Relaxed structures: I4/mmm TiGa3(112) on P4/nmm WO3(001)

1 cell of TiGa3(112) on 1 of WO3(001), with [1-10] along [100]; the film is strained by +4.0% and +0.0% in the plane and −0.7% along its normal. The learned potential PET-MAD placed the film on the substrate, for up to three pairs of terminations. DFT then relaxed up to 6 Å on each side of the interface, with the rest of the substrate held and the rest of the film rigid, and the same atoms of each slab alone.

The interface (18 Ga, 36 O, 6 Ti and 12 W atoms), relaxed in r2SCAN+rVV10:
72
Lattice="5.3025 0 0 0 5.3025 0 0 0 50.4" pbc="T T F"
O 0 2.65 6.805
W 0.006 2.653 8.49
O 1.351 1.299 8.765
O 3.949 1.298 8.767
O 1.346 4.006 8.755
O 3.942 3.998 8.755
W 2.656 0.001 9.181
O 5.3 2.655 10.813
O 2.653 5.3 10.899
W 0 2.651 12.568
O 1.326 1.326 12.824
O 3.977 1.326 12.824
O 1.326 3.977 12.824
O 3.977 3.977 12.824
W 2.651 0 13.081
O 0 2.651 14.735
O 2.651 0 14.834
W 0 2.651 16.488
O 1.326 1.326 16.745
O 3.977 1.326 16.745
O 1.326 3.977 16.745
O 3.977 3.977 16.745
W 2.651 0 17.001
O 0 2.651 18.655
O 2.651 0 18.754
W 0 2.651 20.408
O 1.326 1.326 20.665
O 3.977 1.326 20.665
O 1.326 3.977 20.665
O 3.977 3.977 20.665
W 2.651 0 20.922
O 0 2.651 22.576
O 2.651 0 22.675
W 0 2.651 24.329
O 1.326 1.326 24.585
O 3.977 1.326 24.585
O 1.326 3.977 24.585
O 3.977 3.977 24.585
W 2.652 0.002 24.823
O 5.297 2.631 26.482
O 2.652 0.01 26.631
W 5.301 2.651 28.201
O 1.269 1.317 28.63
O 3.964 1.383 28.638
O 1.335 3.924 28.587
O 4.031 3.99 28.597
W 2.65 0.001 28.669
O 2.642 5.263 30.504
Ga 1.347 2.394 32.316
Ga 3.89 2.399 32.322
Ga 5.273 4.65 32.267
Ti 2.622 5.067 32.325
Ti 5.269 1.149 34.404
Ga 2.617 1.166 34.603
Ga 1.312 3.803 34.6
Ga 3.925 3.806 34.602
Ti 2.618 2.622 36.805
Ga 5.269 2.591 36.781
Ga 1.272 5.284 36.789
Ga 3.962 5.284 36.789
Ga 1.305 1.437 39.023
Ga 3.934 1.433 39.024
Ga 2.615 4.09 39.02
Ti 5.267 4.086 39.023
Ga 5.268 0.222 41.177
Ga 1.281 2.878 41.252
Ga 3.959 2.884 41.254
Ti 2.614 0.281 41.365
Ti 5.276 1.601 43.331
Ga 1.217 4.352 43.493
Ga 4.007 4.375 43.498
Ga 2.625 2.02 43.625

The strained slab of I4/mmm TiGa3(112) alone (18 Ga and 6 Ti atoms), relaxed in r2SCAN+rVV10:
24
Lattice="5.3025 0 0 0 5.3025 0 0 0 25.6" pbc="T T F"
Ga 5.263 4.701 7.035
Ga 1.352 2.381 7.16
Ga 3.873 2.378 7.159
Ti 2.611 5.074 7.376
Ti 5.263 1.13 9.276
Ga 2.612 1.265 9.497
Ga 1.308 3.843 9.464
Ga 3.915 3.842 9.463
Ga 5.261 2.623 11.645
Ti 2.61 2.643 11.711
Ga 1.269 5.296 11.681
Ga 3.951 5.295 11.681
Ga 1.296 1.444 13.92
Ga 3.926 1.441 13.92
Ga 2.607 4.098 13.917
Ti 5.259 4.093 13.92
Ga 5.259 0.229 16.074
Ga 1.272 2.886 16.148
Ga 3.951 2.891 16.151
Ti 2.605 0.289 16.262
Ti 5.267 1.608 18.228
Ga 1.209 4.36 18.389
Ga 3.999 4.382 18.395
Ga 2.617 2.028 18.521
